Relaxed crystal structures

Li3Hg5Bi (P-62m), relaxed in PBEsol:
{"group": "P-62m", "cell": {"a": 8.139, "c": 3.319}, "sites": [["Hg", "3f", 0.3818, 0, 0], ["Li", "3g", 0.6868, 0, 0.5], ["Bi", "1a", 0, 0, 0], ["Hg", "2d", "1/3", "2/3", 0.5]]}
